Relaxed surfaces of CdPd3O4 (Pm-3n)

Miller indices refer to the conventional cell with roughly a = 5.7 Å. A slab's termination, or an adsorbate's site, needn't be the most stable one. Unless it was free, the lattice is the bulk crystal's, which may come from another functional.

A (211) slab with O added as an adsorbate (8 Cd, 33 O and 24 Pd atoms), relaxed in RPBE with the first 34 atoms held:
65
Lattice="8.3136 0 0 0 10.1821 0 0 0 23.9798" pbc="T T F"
O 2.194 4.344 6.178
O 6.119 9.435 6.178
Pd 7.297 0.774 6.719
Pd 1.017 5.865 6.719
Cd 4.231 0.004 7.059
O 4.183 2.515 7.146
Cd 4.083 5.095 7.059
O 4.131 7.606 7.146
Pd 2.135 2.556 7.175
Pd 6.178 7.647 7.175
O 0.059 2.45 7.291
O 8.255 7.541 7.291
Pd 7.256 4.133 7.666
Pd 1.058 9.224 7.666
O 2.274 0.675 8.089
O 6.04 5.766 8.089
O 6.31 0.905 8.522
O 2.004 5.997 8.522
Pd 5.162 2.574 8.943
Pd 3.151 7.665 8.943
Cd 0.024 1.706 9.551
Pd 2.032 4.231 9.604
O 4.1 4.205 9.572
O 8.285 4.268 9.633
Cd 8.29 6.797 9.551
O 4.214 9.296 9.572
Pd 6.282 9.323 9.604
O 0.028 9.359 9.633
Pd 3.137 0.796 10.05
Pd 5.177 5.887 10.05
O 1.984 2.444 10.659
O 6.329 7.535 10.659
O 6.141 2.647 10.821
O 2.172 7.738 10.821
Pd 7.274 4.296 11.404
Pd 1.03 9.375 11.417
O 8.272 0.912 11.846
O 4.186 5.944 11.848
O 0.057 5.972 11.847
O 4.133 0.86 11.881
Pd 6.227 0.861 11.909
Cd 4.174 3.367 11.931
Pd 2.127 5.956 11.876
Cd 4.128 8.503 11.972
Pd 0.991 2.552 12.524
Pd 7.35 7.591 12.536
O 6.175 9.243 12.938
O 2.167 4.196 12.956
O 2.131 9.332 13.151
O 6.327 4.413 13.282
Pd 3.124 0.849 13.765
Pd 5.22 6.066 13.781
O 4.192 2.597 14.175
Pd 6.255 2.592 14.265
O 8.286 2.81 14.31
O 0.06 7.428 14.282
Pd 2.101 7.572 14.278
O 4.194 7.734 14.31
Cd 0.096 5.118 14.462
Pd 3.184 4.311 14.762
Pd 5.32 9.418 14.767
Cd 0.254 0.615 15.28
O 6.423 0.826 15.314
O 2.088 5.845 15.342
O 2.308 0.674 15.529

A (211) slab with O added as an adsorbate (8 Cd, 33 O and 24 Pd atoms), relaxed in RPBE with the first 34 atoms held:
65
Lattice="8.3136 0 0 0 10.1821 0 0 0 23.9798" pbc="T T F"
O 2.194 4.344 6.178
O 6.119 9.435 6.178
Pd 7.297 0.774 6.719
Pd 1.017 5.865 6.719
Cd 4.231 0.004 7.059
O 4.183 2.515 7.146
Cd 4.083 5.095 7.059
O 4.131 7.606 7.146
Pd 2.135 2.556 7.175
Pd 6.178 7.647 7.175
O 0.059 2.45 7.291
O 8.255 7.541 7.291
Pd 7.256 4.133 7.666
Pd 1.058 9.224 7.666
O 2.274 0.675 8.089
O 6.04 5.766 8.089
O 6.31 0.905 8.522
O 2.004 5.997 8.522
Pd 5.162 2.574 8.943
Pd 3.151 7.665 8.943
Cd 0.024 1.706 9.551
Pd 2.032 4.231 9.604
O 4.1 4.205 9.572
O 8.285 4.268 9.633
Cd 8.29 6.797 9.551
O 4.214 9.296 9.572
Pd 6.282 9.323 9.604
O 0.028 9.359 9.633
Pd 3.137 0.796 10.05
Pd 5.177 5.887 10.05
O 1.984 2.444 10.659
O 6.329 7.535 10.659
O 6.141 2.647 10.821
O 2.172 7.738 10.821
Pd 7.303 4.297 11.43
Pd 1.022 9.389 11.423
O 4.125 0.833 11.845
O 4.23 5.918 11.848
Pd 6.18 0.857 11.876
O 8.245 0.872 11.88
Cd 4.139 3.415 11.925
Pd 2.121 5.941 11.903
O 0.061 5.994 11.881
Cd 4.125 8.468 11.914
Pd 0.978 2.5 12.531
Pd 7.303 7.623 12.536
O 2.054 4.159 13.034
O 6.126 9.271 12.954
O 6.471 4.391 13.386
O 1.886 9.538 13.367
Pd 3.098 0.986 13.778
Pd 5.181 6.013 13.885
O 4.218 2.667 14.139
O 4.067 7.735 14.171
O 0.007 2.483 14.332
Pd 6.28 2.503 14.28
Pd 2 7.667 14.296
O 8.279 7.746 14.319
Cd 8.22 10.174 14.45
Cd 0.052 5.059 14.461
Pd 3.193 4.422 14.771
Pd 5.131 9.409 14.762
O 6.297 0.738 15.295
O 1.91 5.9 15.284
O 4.854 5.076 15.588

A (211) slab with OH added as an adsorbate (8 Cd, 1 H, 33 O and 24 Pd atoms), relaxed in RPBE with the first 34 atoms held:
66
Lattice="8.3136 0 0 0 10.1821 0 0 0 23.9798" pbc="T T F"
O 2.194 4.344 6.178
O 6.119 9.435 6.178
Pd 7.297 0.774 6.719
Pd 1.017 5.865 6.719
Cd 4.231 0.004 7.059
O 4.183 2.515 7.146
Cd 4.083 5.095 7.059
O 4.131 7.606 7.146
Pd 2.135 2.556 7.175
Pd 6.178 7.647 7.175
O 0.059 2.45 7.291
O 8.255 7.541 7.291
Pd 7.256 4.133 7.666
Pd 1.058 9.224 7.666
O 2.274 0.675 8.089
O 6.04 5.766 8.089
O 6.31 0.905 8.522
O 2.004 5.997 8.522
Pd 5.162 2.574 8.943
Pd 3.151 7.665 8.943
Cd 0.024 1.706 9.551
Pd 2.032 4.231 9.604
O 4.1 4.205 9.572
O 8.285 4.268 9.633
Cd 8.29 6.797 9.551
O 4.214 9.296 9.572
Pd 6.282 9.323 9.604
O 0.028 9.359 9.633
Pd 3.137 0.796 10.05
Pd 5.177 5.887 10.05
O 1.984 2.444 10.659
O 6.329 7.535 10.659
O 6.141 2.647 10.821
O 2.172 7.738 10.821
Pd 7.293 4.289 11.413
Pd 1.025 9.389 11.422
O 4.122 0.83 11.847
Pd 6.183 0.859 11.874
O 8.249 0.882 11.897
Cd 4.172 3.379 11.932
O 4.195 5.92 11.898
O 0.053 5.985 11.88
Pd 2.101 5.954 11.907
Cd 4.128 8.475 11.922
Pd 0.975 2.52 12.534
Pd 7.321 7.632 12.521
O 2.145 4.161 12.931
O 6.15 9.277 12.949
O 6.354 4.342 13.273
O 1.899 9.508 13.357
Pd 5.159 5.973 13.745
Pd 3.075 0.961 13.798
O 4.155 2.639 14.213
O 4.08 7.7 14.154
Pd 6.236 2.505 14.274
O 8.282 2.521 14.314
Pd 2 7.633 14.278
O 8.29 7.777 14.316
Cd 8.223 0.023 14.427
Cd 8.144 5.184 14.701
Pd 5.136 9.409 14.741
Pd 3.032 4.302 14.754
O 6.289 0.745 15.305
O 1.872 5.836 15.267
O 6.124 5.816 15.561
H 6.23 6.72 15.907

A (211) slab with OH added as an adsorbate (8 Cd, 1 H, 33 O and 24 Pd atoms), relaxed in RPBE with the first 34 atoms held:
66
Lattice="8.3136 0 0 0 10.1821 0 0 0 23.9798" pbc="T T F"
O 2.194 4.344 6.178
O 6.119 9.435 6.178
Pd 7.297 0.774 6.719
Pd 1.017 5.865 6.719
Cd 4.231 0.004 7.059
O 4.183 2.515 7.146
Cd 4.083 5.095 7.059
O 4.131 7.606 7.146
Pd 2.135 2.556 7.175
Pd 6.178 7.647 7.175
O 0.059 2.45 7.291
O 8.255 7.541 7.291
Pd 7.256 4.133 7.666
Pd 1.058 9.224 7.666
O 2.274 0.675 8.089
O 6.04 5.766 8.089
O 6.31 0.905 8.522
O 2.004 5.997 8.522
Pd 5.162 2.574 8.943
Pd 3.151 7.665 8.943
Cd 0.024 1.706 9.551
Pd 2.032 4.231 9.604
O 4.1 4.205 9.572
O 8.285 4.268 9.633
Cd 8.29 6.797 9.551
O 4.214 9.296 9.572
Pd 6.282 9.323 9.604
O 0.028 9.359 9.633
Pd 3.137 0.796 10.05
Pd 5.177 5.887 10.05
O 1.984 2.444 10.659
O 6.329 7.535 10.659
O 6.141 2.647 10.821
O 2.172 7.738 10.821
Pd 7.292 4.294 11.43
Pd 1.016 9.386 11.427
O 4.121 0.829 11.845
Pd 6.177 0.856 11.873
O 8.241 0.872 11.883
Cd 4.121 3.393 11.904
O 4.237 5.945 11.861
O 0.056 5.984 11.896
Pd 2.115 5.953 11.91
Cd 4.126 8.479 11.911
Pd 0.97 2.497 12.533
Pd 7.3 7.615 12.538
O 2.046 4.168 13.035
O 6.133 9.268 12.951
O 6.43 4.398 13.387
O 1.865 9.534 13.379
Pd 3.077 0.983 13.788
Pd 5.13 5.994 13.816
O 4.206 2.672 14.13
O 4.049 7.723 14.155
Pd 6.264 2.507 14.275
O 8.304 2.505 14.33
Pd 1.989 7.654 14.295
O 8.264 7.722 14.33
Cd 0.061 5.051 14.439
Cd 8.209 10.171 14.447
Pd 3.174 4.389 14.731
Pd 5.131 9.401 14.75
O 6.289 0.739 15.29
O 1.926 5.877 15.292
O 4.825 5.178 15.833
H 4.436 5.894 16.37

A (211) slab (8 Cd, 32 O and 24 Pd atoms), relaxed in RPBE with the first 34 atoms held:
64
Lattice="8.3136 0 0 0 10.1821 0 0 0 23.9798" pbc="T T F"
O 2.194 4.344 6.178
O 6.119 9.435 6.178
Pd 7.297 0.774 6.719
Pd 1.017 5.865 6.719
Cd 4.231 0.004 7.059
O 4.183 2.515 7.146
Cd 4.083 5.095 7.059
O 4.131 7.606 7.146
Pd 2.135 2.556 7.175
Pd 6.178 7.647 7.175
O 0.059 2.45 7.291
O 8.255 7.541 7.291
Pd 7.256 4.133 7.666
Pd 1.058 9.224 7.666
O 2.274 0.675 8.089
O 6.04 5.766 8.089
O 6.31 0.905 8.522
O 2.004 5.997 8.522
Pd 5.162 2.574 8.943
Pd 3.151 7.665 8.943
Cd 0.024 1.706 9.551
Pd 2.032 4.231 9.604
O 4.1 4.205 9.572
O 8.285 4.268 9.633
Cd 8.29 6.797 9.551
O 4.214 9.296 9.572
Pd 6.282 9.323 9.604
O 0.028 9.359 9.633
Pd 3.137 0.796 10.05
Pd 5.177 5.887 10.05
O 1.984 2.444 10.659
O 6.329 7.535 10.659
O 6.141 2.647 10.821
O 2.172 7.738 10.821
Pd 7.295 4.294 11.43
Pd 1.022 9.386 11.43
O 4.13 0.822 11.847
O 4.187 5.915 11.846
Pd 6.191 0.858 11.875
O 8.259 0.885 11.909
Cd 4.182 3.385 11.927
Pd 2.127 5.949 11.873
O 0.059 5.975 11.905
Cd 4.139 8.471 11.927
Pd 1.009 2.516 12.537
Pd 7.311 7.606 12.537
O 2.157 4.183 12.955
O 6.164 9.274 12.957
O 6.436 4.412 13.389
O 1.888 9.505 13.386
Pd 3.103 0.954 13.81
Pd 5.222 6.044 13.815
O 4.221 2.636 14.188
O 4.105 7.727 14.19
Pd 6.298 2.53 14.304
O 0.032 2.577 14.336
Pd 2.028 7.622 14.302
O 8.294 7.664 14.332
Cd 0.08 5.081 14.42
Cd 8.243 10.17 14.421
Pd 3.147 4.314 14.759
Pd 5.18 9.401 14.762
O 6.357 0.743 15.301
O 1.969 5.835 15.298
